Relaxed structures: Fm-3m CaO(100) on Fddd RuGa2(001)

5 cells of CaO(100) on 3 of RuGa2(001), with [001] along [100]; the film is strained by +2.1% and −1.7% in the plane and +0.2% along its normal. The learned potential PET-MAD placed the film on the substrate, for up to three pairs of terminations. DFT then relaxed up to 6 Å on each side of the interface, with the rest of the substrate held and the rest of the film rigid, and the same atoms of each slab alone.

The interface (40 Ca, 66 Ga, 40 O and 33 Ru atoms), relaxed in r2SCAN+rVV10:
179
Lattice="-2.3587 4.0816 0 -9.4154 -8.1633 0 0 0 56" pbc="T T F"
Ga -10.634 -4.741 7.362
Ga -5.923 -4.741 7.362
Ga -8.207 -3.422 7.365
Ga -3.571 -0.659 7.362
Ga -5.855 0.66 7.365
Ga -1.144 0.66 7.365
Ru -8.243 -6.123 7.587
Ru -5.891 -2.041 7.587
Ru -3.538 2.041 7.587
Ga -9.422 -5.417 9.636
Ga -9.427 -2.746 9.636
Ga -4.716 -2.746 9.636
Ga -7.07 -1.335 9.636
Ga -2.359 -1.335 9.636
Ga -2.364 1.336 9.636
Ru -7.067 -4.084 9.719
Ru -4.714 -0.002 9.719
Ru -0.004 -0.002 9.719
Ga -9.438 -6.806 11.824
Ga -7.04 -5.441 11.824
Ga -7.086 -2.725 11.824
Ga -4.688 -1.359 11.824
Ga -4.734 1.357 11.824
Ga -2.336 2.723 11.824
Ru -9.42 -4.082 11.859
Ru -4.709 -4.082 11.859
Ru -2.357 0 11.859
Ga -8.258 -4.772 13.993
Ga -10.579 -3.391 13.993
Ga -5.868 -3.391 13.993
Ru -8.242 -2.041 13.993
Ru -3.532 -2.041 13.993
Ga -5.906 -0.69 13.993
Ga -1.195 -0.69 13.993
Ga -3.516 0.691 13.993
Ru -1.179 2.041 13.993
Ru -8.239 -6.122 16.16
Ga -10.613 -4.772 16.16
Ga -5.902 -4.772 16.16
Ga -8.224 -3.391 16.16
Ru -5.887 -2.041 16.16
Ga -3.55 -0.69 16.16
Ga -5.872 0.691 16.16
Ga -1.161 0.691 16.16
Ru -3.535 2.041 16.16
Ga -9.4 -5.432 18.327
Ru -7.063 -4.082 18.327
Ga -9.437 -2.731 18.327
Ga -4.726 -2.731 18.327
Ga -7.048 -1.35 18.327
Ga -2.337 -1.35 18.327
Ru -4.711 0 18.327
Ru 0 0 18.327
Ga -2.374 1.35 18.327
Ga -9.434 -6.813 20.494
Ga -7.044 -5.432 20.494
Ru -9.419 -4.082 20.494
Ru -4.708 -4.082 20.494
Ga -7.082 -2.731 20.494
Ga -4.692 -1.35 20.494
Ru -2.356 0 20.494
Ga -4.73 1.35 20.494
Ga -2.34 2.731 20.494
Ga -8.258 -4.772 22.662
Ga -10.579 -3.391 22.662
Ga -5.868 -3.391 22.662
Ru -8.242 -2.041 22.662
Ru -3.532 -2.041 22.662
Ga -5.906 -0.69 22.662
Ga -1.195 -0.69 22.662
Ga -3.516 0.691 22.662
Ru -1.179 2.041 22.662
Ru -8.239 -6.122 24.81
Ga -10.641 -4.76 24.815
Ga -8.197 -3.403 24.815
Ru -5.884 -2.034 24.821
Ga -3.558 -0.688 24.811
Ga -5.861 0.688 24.81
Ru -3.536 2.035 24.822
Ga -5.86 -4.789 24.863
Ga -1.202 0.708 24.864
Ga -9.419 -5.457 26.944
Ga -9.416 -2.701 26.945
Ru -7.022 -4.046 26.969
Ga -4.726 -2.794 26.96
Ga -2.333 -1.284 26.964
Ru -4.709 0.003 26.965
Ru -2.397 4.047 26.974
Ga -7.041 -1.423 27.15
Ga -2.377 1.423 27.155
Ru -9.413 -4.079 28.977
Ga -9.388 -6.83 29.133
Ga -7.077 -5.408 29.136
Ga -4.826 -1.373 29.056
Ga -4.596 1.375 29.059
Ru -4.673 -3.983 29.223
Ru -2.395 -0.098 29.236
Ga -7.211 -2.823 29.74
Ga -2.198 2.829 29.736
Ca -9.406 -4.073 31.937
O -7.25 -2.83 31.934
O -2.148 2.845 31.935
Ca -6.127 -4.906 32.011
Ca -5.146 -1.618 31.963
O -3.008 -0.368 31.973
O -6.385 0.386 31.985
Ca -0.909 0.842 32.009
Ca -4.25 1.635 31.963
O -8.225 -6.113 32.177
O -5.164 -1.625 34.337
O -4.23 1.643 34.336
Ca -8.226 -6.114 34.391
O -6.082 -4.876 34.366
O -9.405 -4.073 34.381
Ca -7.293 -2.854 34.362
Ca -3.045 -0.395 34.351
Ca -6.35 0.413 34.352
O -0.955 0.812 34.364
Ca -2.102 2.871 34.361
O -8.226 -6.114 36.746
Ca -6.107 -4.889 36.746
Ca -9.405 -4.073 36.746
O -7.286 -2.848 36.746
Ca -5.167 -1.624 36.746
O -3.048 -0.399 36.746
O -6.347 0.417 36.746
Ca -0.929 0.825 36.746
Ca -4.228 1.642 36.746
O -2.109 2.866 36.746
Ca -8.226 -6.114 39.147
O -6.107 -4.889 39.147
O -9.405 -4.073 39.147
Ca -7.286 -2.848 39.147
O -5.167 -1.624 39.147
Ca -3.048 -0.399 39.147
Ca -6.347 0.417 39.147
O -0.929 0.825 39.147
O -4.228 1.642 39.147
Ca -2.109 2.866 39.147
O -8.226 -6.114 41.548
Ca -6.107 -4.889 41.548
Ca -9.405 -4.073 41.548
O -7.286 -2.848 41.548
Ca -5.167 -1.624 41.548
O -3.048 -0.399 41.548
O -6.347 0.417 41.548
Ca -0.929 0.825 41.548
Ca -4.228 1.642 41.548
O -2.109 2.866 41.548
Ca -8.226 -6.114 43.948
O -6.107 -4.889 43.948
O -9.405 -4.073 43.948
Ca -7.286 -2.848 43.948
O -5.167 -1.624 43.948
Ca -3.048 -0.399 43.948
Ca -6.347 0.417 43.948
O -0.929 0.825 43.948
O -4.228 1.642 43.948
Ca -2.109 2.866 43.948
O -8.228 -6.114 46.328
Ca -6.105 -4.888 46.338
Ca -9.404 -4.072 46.338
O -7.289 -2.849 46.328
Ca -5.166 -1.623 46.338
O -3.051 -0.4 46.328
O -6.349 0.416 46.328
Ca -0.928 0.826 46.338
Ca -4.226 1.642 46.338
O -2.111 2.865 46.328
Ca -8.226 -6.115 48.702
O -6.109 -4.891 48.67
O -9.407 -4.075 48.67
Ca -7.287 -2.85 48.702
O -5.169 -1.626 48.67
Ca -3.049 -0.401 48.702
Ca -6.347 0.416 48.702
O -0.931 0.823 48.67
O -4.229 1.639 48.67
Ca -2.109 2.865 48.702

The strained slab of Fm-3m CaO(100) alone (40 Ca and 40 O atoms), relaxed in r2SCAN+rVV10:
80
Lattice="-2.3587 4.0816 0 -9.4154 -8.1633 0 0 0 30.24" pbc="T T F"
O -8.225 -6.112 6.797
Ca -6.106 -4.887 6.776
Ca -9.404 -4.071 6.776
O -7.285 -2.847 6.797
Ca -5.166 -1.622 6.776
O -3.048 -0.398 6.797
O -6.346 0.418 6.797
Ca -0.928 0.827 6.776
Ca -4.226 1.643 6.776
O -2.108 2.867 6.797
Ca -8.225 -6.112 9.134
O -6.106 -4.887 9.124
O -9.404 -4.071 9.124
Ca -7.285 -2.846 9.134
O -5.166 -1.622 9.124
Ca -3.047 -0.397 9.134
Ca -6.346 0.419 9.134
O -0.928 0.827 9.124
O -4.227 1.643 9.124
Ca -2.108 2.868 9.134
O -8.224 -6.111 11.52
Ca -6.105 -4.887 11.52
Ca -9.404 -4.07 11.52
O -7.285 -2.846 11.52
Ca -5.166 -1.621 11.52
O -3.047 -0.397 11.52
O -6.345 0.419 11.52
Ca -0.928 0.828 11.52
Ca -4.226 1.644 11.52
O -2.107 2.868 11.52
Ca -8.224 -6.111 13.92
O -6.105 -4.887 13.92
O -9.404 -4.07 13.92
Ca -7.285 -2.846 13.92
O -5.166 -1.621 13.92
Ca -3.047 -0.397 13.92
Ca -6.345 0.419 13.92
O -0.928 0.828 13.92
O -4.226 1.644 13.92
Ca -2.107 2.868 13.92
O -8.224 -6.111 16.321
Ca -6.105 -4.887 16.321
Ca -9.404 -4.07 16.321
O -7.285 -2.846 16.321
Ca -5.166 -1.621 16.321
O -3.047 -0.397 16.321
O -6.345 0.419 16.321
Ca -0.928 0.828 16.321
Ca -4.226 1.644 16.321
O -2.107 2.868 16.321
Ca -8.224 -6.111 18.722
O -6.105 -4.887 18.722
O -9.404 -4.07 18.722
Ca -7.285 -2.846 18.722
O -5.166 -1.621 18.722
Ca -3.047 -0.397 18.722
Ca -6.345 0.419 18.722
O -0.928 0.828 18.722
O -4.226 1.644 18.722
Ca -2.107 2.868 18.722
O -8.227 -6.112 21.101
Ca -6.104 -4.886 21.111
Ca -9.402 -4.07 21.111
O -7.287 -2.847 21.101
Ca -5.164 -1.621 21.111
O -3.049 -0.398 21.101
O -6.348 0.419 21.101
Ca -0.926 0.828 21.111
Ca -4.225 1.645 21.111
O -2.11 2.868 21.101
O -6.107 -4.889 23.444
O -9.405 -4.073 23.444
O -5.168 -1.624 23.444
O -0.93 0.825 23.444
O -4.228 1.641 23.444
Ca -8.225 -6.113 23.475
Ca -7.285 -2.847 23.475
Ca -3.047 -0.399 23.475
Ca -6.345 0.418 23.475
Ca -2.108 2.867 23.475
